Relaxed surfaces of YPd15Sn4 (P4/mmm)

Miller indices refer to the conventional cell with roughly a = 4.1 Å, c = 20.3 Å. A slab's termination, or an adsorbate's site, needn't be the most stable one. Unless it was free, the lattice is the bulk crystal's, which may come from another functional.

A (115) slab (75 Pd, 20 Sn and 5 Y atoms), relaxed in r2SCAN:
100
Lattice="5.698 0 0 2.849 24.5726 0 0 0 24.6992" pbc="T T F"
Y 5.698 16.305 7.55
Sn 2.849 11.311 7.742
Pd 5.698 11.313 7.749
Pd 4.277 13.75 7.669
Pd 7.119 13.75 7.669
Pd 2.849 16.331 7.687
Sn 2.849 21.318 7.73
Pd 5.698 21.284 7.745
Sn 2.849 1.581 7.765
Pd 5.698 1.585 7.797
Pd 1.423 4.011 7.804
Pd 4.275 4.011 7.804
Pd 2.849 6.444 7.833
Sn 5.698 6.461 7.797
Pd 1.426 8.885 7.805
Pd 4.272 8.885 7.805
Pd 4.255 18.857 7.779
Pd 7.141 18.857 7.779
Pd 4.277 23.723 7.784
Pd 7.119 23.723 7.784
Sn 5.698 9.697 10.045
Pd 1.418 12.117 10.007
Pd 4.28 12.117 10.007
Y 2.849 14.649 9.967
Pd 5.698 14.676 9.951
Pd 4.298 17.166 9.988
Pd 7.098 17.166 9.988
Sn 5.698 19.605 9.988
Pd 4.274 22.048 10.034
Pd 7.122 22.048 10.034
Sn 2.849 24.499 10.032
Pd 1.426 2.371 10.069
Pd 4.272 2.371 10.069
Sn 2.849 4.816 10.064
Pd 5.698 4.818 10.065
Pd 1.427 7.269 10.101
Pd 4.271 7.269 10.101
Pd 2.849 9.689 10.065
Pd 2.849 19.615 10.067
Pd 5.698 24.497 10.064
Pd 1.424 0.725 12.35
Pd 4.273 0.725 12.35
Pd 1.415 10.485 12.344
Pd 4.283 10.485 12.344
Pd 2.849 13.012 12.35
Y 5.698 13.012 12.35
Sn 2.849 17.936 12.275
Pd 5.698 17.976 12.304
Pd 4.277 20.411 12.337
Pd 7.119 20.411 12.337
Sn 5.698 22.846 12.338
Pd 2.849 22.856 12.331
Pd 2.849 3.167 12.368
Sn 5.698 3.177 12.361
Pd 1.421 5.612 12.362
Pd 4.277 5.612 12.362
Pd 5.698 8.047 12.395
Sn 2.849 8.087 12.424
Pd 4.283 15.538 12.355
Pd 7.113 15.538 12.355
Pd 5.698 1.526 14.636
Pd 2.849 6.408 14.632
Pd 2.849 16.334 14.634
Pd 4.271 18.754 14.598
Pd 7.125 18.754 14.598
Sn 2.849 21.207 14.635
Pd 5.698 21.205 14.634
Pd 4.272 23.652 14.63
Pd 7.124 23.652 14.63
Sn 2.849 1.524 14.667
Pd 1.424 3.975 14.665
Pd 4.274 3.975 14.665
Sn 5.698 6.418 14.711
Pd 1.4 8.857 14.711
Pd 4.298 8.857 14.711
Pd 5.698 11.347 14.748
Y 2.849 11.374 14.733
Pd 4.28 13.906 14.692
Pd 7.116 13.906 14.692
Sn 5.698 16.326 14.654
Pd 1.421 2.3 16.915
Pd 4.277 2.3 16.915
Pd 1.443 7.166 16.921
Pd 4.255 7.166 16.921
Pd 4.272 17.138 16.895
Pd 7.124 17.138 16.895
Pd 2.849 19.579 16.866
Sn 5.698 19.562 16.902
Pd 4.275 22.012 16.895
Pd 7.121 22.012 16.895
Sn 2.849 24.442 16.934
Pd 5.698 24.438 16.902
Sn 2.849 4.705 16.97
Pd 5.698 4.739 16.954
Pd 2.849 9.692 17.012
Pd 4.277 12.274 17.03
Pd 7.119 12.274 17.03
Sn 2.849 14.712 16.957
Pd 5.698 14.71 16.95
Y 5.698 9.718 17.149

A (113) slab (60 Pd, 16 Sn and 4 Y atoms), relaxed in r2SCAN:
80
Lattice="5.698 0 0 2.849 21.7703 0 0 0 26.3557" pbc="T T F"
Pd 5.698 13.435 7.809
Sn 2.849 13.359 7.857
Pd 4.282 11.087 8.361
Pd 7.114 11.087 8.361
Pd 4.287 19.652 8.814
Pd 7.109 19.652 8.814
Sn 5.698 8.737 8.851
Pd 2.849 8.771 8.897
Y 2.849 17.232 9.089
Pd 5.698 17.236 9.247
Pd 1.428 6.416 9.357
Pd 4.27 6.416 9.357
Pd 4.268 14.805 9.707
Pd 7.128 14.805 9.707
Sn 2.849 4.047 9.792
Pd 5.698 4.052 9.824
Pd 1.433 1.685 10.288
Pd 4.265 1.685 10.288
Pd 2.849 12.403 10.41
Sn 5.698 12.418 10.364
Sn 2.849 21.099 10.623
Pd 5.698 21.048 10.76
Pd 1.423 10.06 10.955
Pd 4.275 10.06 10.955
Pd 4.249 18.621 11.304
Pd 7.147 18.621 11.304
Sn 2.849 7.68 11.422
Pd 5.698 7.671 11.439
Pd 2.849 16.154 11.788
Pd 1.423 5.293 11.904
Pd 4.275 5.293 11.904
Y 5.698 16.18 11.864
Sn 5.698 2.906 12.332
Pd 2.849 2.902 12.382
Pd 4.287 13.69 12.406
Pd 7.109 13.69 12.406
Pd 1.417 0.513 12.829
Pd 4.281 0.513 12.829
Pd 5.698 11.32 13.022
Sn 2.849 11.332 13.064
Pd 2.849 19.917 13.334
Sn 5.698 19.905 13.291
Pd 1.417 8.954 13.527
Pd 4.281 8.954 13.527
Pd 4.26 17.547 13.949
Pd 7.136 17.547 13.949
Pd 2.849 6.565 13.973
Sn 5.698 6.561 14.024
Pd 1.423 4.173 14.452
Pd 4.275 4.173 14.452
Y 2.849 15.057 14.492
Pd 5.698 15.083 14.568
Sn 2.849 1.787 14.933
Pd 5.698 1.795 14.916
Pd 4.298 12.616 15.052
Pd 7.098 12.616 15.052
Pd 4.272 21.177 15.401
Pd 7.124 21.177 15.401
Pd 2.849 10.189 15.596
Sn 5.698 10.137 15.733
Pd 5.698 18.834 15.946
Sn 2.849 18.819 15.992
Pd 1.433 7.782 16.067
Pd 4.265 7.782 16.067
Pd 5.698 5.415 16.532
Sn 2.849 5.42 16.563
Pd 4.279 16.432 16.649
Pd 7.117 16.432 16.649
Pd 1.428 3.051 16.999
Pd 4.27 3.051 16.999
Pd 2.849 14.001 17.109
Y 5.698 14.005 17.267
Pd 2.849 0.696 17.458
Sn 5.698 0.73 17.505
Pd 4.26 11.585 17.542
Pd 7.136 11.585 17.542
Pd 4.265 20.15 17.994
Pd 7.131 20.15 17.994
Pd 2.849 17.802 18.547
Sn 5.698 17.878 18.499

A (001) slab (15 Pd, 4 Sn and 1 Y atoms), relaxed in r2SCAN with the first 8 atoms held:
20
Lattice="4.0291 0 0 0 4.0291 0 0 0 33.3602" pbc="T T F"
Pd 2.015 0 13.599
Pd 0 2.015 13.599
Sn 0 0 15.581
Pd 2.015 2.015 15.586
Pd 2.015 0 17.57
Pd 0 2.015 17.57
Sn 0 0 19.548
Pd 2.015 2.015 19.541
Sn 0 0 7.72
Pd 2.015 2.015 7.659
Pd 2.015 0 9.626
Pd 0 2.015 9.626
Pd 2.015 2.015 11.582
Sn 0 0 11.671
Pd 2.015 0 21.494
Pd 0 2.015 21.494
Y 0 0 23.637
Pd 2.015 2.015 23.577
Pd 2.015 0 25.627
Pd 0 2.015 25.627

A (112) slab (60 Pd, 16 Sn and 4 Y atoms), relaxed in r2SCAN with the first 32 atoms held:
80
Lattice="5.698 0 0 0 20.8173 0 0 0 26.0044" pbc="T T F"
Pd 1.424 0.07 10.965
Pd 4.273 0.07 10.965
Sn 0 6.163 11.218
Pd 2.849 6.158 11.216
Pd 1.424 12.279 11.477
Pd 4.273 12.279 11.477
Pd 0 18.478 11.76
Y 2.849 18.478 11.76
Pd 1.424 3.86 12.043
Pd 4.273 3.86 12.043
Sn 0 9.976 12.303
Pd 2.849 9.981 12.304
Pd 1.424 16.068 12.556
Pd 4.273 16.068 12.556
Pd 0 1.574 12.874
Sn 2.849 1.568 12.872
Pd 1.424 7.679 13.13
Pd 4.273 7.679 13.13
Sn 0 13.791 13.389
Pd 2.849 13.785 13.387
Pd 1.424 20.108 13.705
Pd 4.273 20.108 13.705
Pd 0 5.378 13.957
Sn 2.849 5.383 13.958
Pd 1.424 11.499 14.217
Pd 4.273 11.499 14.217
Y 0 17.698 14.5
Pd 2.849 17.698 14.5
Pd 1.424 3.08 14.784
Pd 4.273 3.08 14.784
Pd 0 9.201 15.044
Sn 2.849 9.196 15.043
Pd 1.431 9.136 7.828
Pd 4.267 9.136 7.828
Pd 2.849 15.338 8.022
Sn 0 15.276 8.068
Pd 1.441 0.797 8.354
Pd 4.257 0.797 8.354
Sn 2.849 6.9 8.541
Pd 0 6.898 8.571
Pd 1.425 13.055 8.795
Pd 4.273 13.055 8.795
Y 0 19.257 8.941
Pd 2.849 19.266 9.057
Pd 1.426 4.646 9.349
Pd 4.272 4.646 9.349
Sn 2.849 10.775 9.489
Pd 0 10.773 9.57
Pd 1.416 16.897 9.773
Pd 4.282 16.897 9.773
Sn 0 2.379 10.028
Pd 2.849 2.373 10.165
Pd 1.421 8.467 10.442
Pd 4.277 8.467 10.442
Pd 0 14.569 10.693
Sn 2.849 14.577 10.654
Pd 1.441 15.317 15.284
Pd 4.257 15.317 15.284
Sn 0 0.779 15.599
Pd 2.849 0.795 15.567
Pd 1.409 6.866 15.923
Pd 4.289 6.866 15.923
Pd 0 13.014 16.082
Sn 2.849 13.023 16.209
Pd 1.434 19.289 16.487
Pd 4.264 19.289 16.487
Sn 0 4.589 16.685
Pd 2.849 4.598 16.655
Pd 1.427 10.757 16.899
Pd 4.271 10.757 16.899
Pd 0 16.921 17.203
Y 2.849 16.94 17.327
Pd 1.419 2.32 17.455
Pd 4.279 2.32 17.455
Sn 0 8.534 17.641
Pd 2.849 8.47 17.665
Pd 1.407 14.581 17.901
Pd 4.291 14.581 17.901
Pd 0 0.036 18.235
Sn 2.849 0.104 18.194
